Relaxed crystal structures

MgH2 (Pa-3), relaxed in HSEsol:
{"group": "Pa-3", "cell": {"a": 4.766}, "sites": [["Mg", "4a", 0, 0, 0], ["H", "8c", 0.3469, 0.3469, 0.3469]]}
